Relaxed structures: Al0.6875Ga0.3125P0.0625Sb0.9375/GaSb on GaSb(001)

Each layer is strained to the substrate's lattice, and an alloy is one quasirandom cell.

Bulk Al0.6875Ga0.3125P0.0625Sb0.9375, strained in its (001) plane (11 Al, 5 Ga, 1 P and 15 Sb atoms), relaxed in r2SCAN+rVV10:
32
Lattice="8.6394 0 0 0 8.6394 0 0 0 12.1934" pbc="T T T"
Al 0.003 0 0.762
Al 4.316 0.024 0.79
Ga 0.002 4.318 0.757
Al 4.316 4.298 0.791
Sb 2.136 0.036 2.328
Sb 6.503 0.034 2.324
Sb 2.124 4.286 2.323
Sb 6.514 4.289 2.319
Al 2.148 6.482 3.81
Al 6.494 6.482 3.81
Al 1.995 2.16 3.94
Al 6.643 2.16 3.939
P 0.001 2.151 5.342
Sb 4.317 2.165 5.314
Sb 4.32 6.477 5.338
Sb 0.001 6.485 5.359
Al 0.004 4.155 6.736
Ga 0.004 0.141 6.76
Al 4.321 0.016 6.859
Al 4.32 4.307 6.867
Sb 6.515 0.036 8.347
Sb 6.515 4.287 8.342
Sb 2.13 0.029 8.356
Sb 2.129 4.293 8.351
Ga 2.154 2.166 9.906
Ga 6.486 2.165 9.904
Ga 2.127 6.476 9.867
Al 6.504 6.476 9.865
Sb 0 2.167 11.427
Sb 4.32 2.16 11.415
Sb 0.003 6.471 11.43
Sb 4.309 6.481 11.417

A superlattice of the two layers (18 Al, 30 Ga, 2 P and 46 Sb atoms), relaxed in r2SCAN:
96
Lattice="8.6394 0 0 0 8.6394 0 0 0 36.6184" pbc="T T T"
Al -0.001 0.001 0.746
Ga 0 4.318 0.742
Al 4.32 0.044 0.809
Al 4.32 4.274 0.814
Sb 2.128 0.039 2.328
Sb 6.512 0.04 2.33
Sb 2.116 4.28 2.326
Sb 6.523 4.28 2.328
Al 2.145 6.481 3.808
Al 6.496 6.481 3.809
Al 1.987 2.158 3.949
Al 6.652 2.158 3.954
Sb 4.316 2.164 5.317
Sb 4.32 6.476 5.336
P 0.002 2.147 5.36
Sb 0.002 6.48 5.361
Al 0.004 4.155 6.747
Ga 0.005 0.133 6.771
Al 4.321 0.013 6.861
Al 4.32 4.306 6.87
Sb 2.133 0.025 8.365
Sb 6.512 0.031 8.356
Sb 2.132 4.293 8.359
Sb 6.514 4.288 8.351
Ga 2.153 2.164 9.914
Ga 6.487 2.163 9.912
Ga 2.127 6.475 9.881
Al 6.503 6.475 9.879
Sb 0 2.165 11.442
Sb 4.32 2.158 11.425
Sb 0.003 6.472 11.446
Sb 4.309 6.481 11.433
Al 0.004 -0.001 12.976
Al 4.316 0.024 12.998
Ga 0.003 4.317 12.97
Al 4.316 4.295 12.993
Sb 2.14 0.037 14.543
Sb 6.5 0.033 14.537
Sb 2.131 4.286 14.532
Sb 6.507 4.288 14.527
Al 2.151 6.478 16.023
Al 6.488 6.478 16.021
Al 6.642 2.164 16.149
Al 1.996 2.165 16.154
Sb 4.32 2.166 17.532
P 8.638 2.164 17.539
Sb -0.001 6.483 17.558
Sb 4.32 6.477 17.555
Ga -0.001 0.155 18.946
Ga 8.638 4.173 18.947
Ga 4.32 0.014 19.061
Ga 4.32 4.308 19.068
Sb 2.131 0.037 20.533
Sb 6.508 0.037 20.534
Sb 2.13 4.288 20.536
Sb 6.509 4.288 20.537
Ga 2.117 6.483 22.03
Ga 6.522 6.483 22.031
Ga 2.157 2.162 22.098
Ga 6.482 2.162 22.098
Sb 4.319 6.482 23.534
Sb 0 2.161 23.624
Sb 4.319 2.162 23.614
Sb 0 6.481 23.612
Ga 0 0 25.142
Ga 0 4.323 25.142
Ga 4.32 4.339 25.113
Ga 4.319 8.624 25.112
Sb 2.166 4.327 26.659
Sb 6.473 4.328 26.659
Sb 2.166 8.634 26.658
Sb 6.473 8.634 26.658
Ga 2.164 2.16 28.186
Ga 6.475 2.16 28.186
Ga 2.162 6.482 28.194
Ga 6.477 6.482 28.194
Sb 0 2.159 29.72
Sb 4.319 2.159 29.721
Sb 0 6.481 29.719
Sb 4.32 6.482 29.722
Ga 4.32 4.321 31.245
Ga 4.32 -0.001 31.252
Ga 0 4.325 31.253
Ga 0 8.635 31.257
Sb 2.166 4.326 32.779
Sb 6.473 4.326 32.778
Sb 2.164 8.632 32.787
Sb 6.476 8.632 32.787
Ga 2.159 2.164 34.298
Ga 6.481 2.164 34.297
Ga 2.18 6.474 34.33
Ga 6.459 6.474 34.33
Sb 0 2.167 35.824
Sb 4.32 2.161 35.827
Sb -0.001 6.471 35.832
Sb 4.32 6.477 35.912
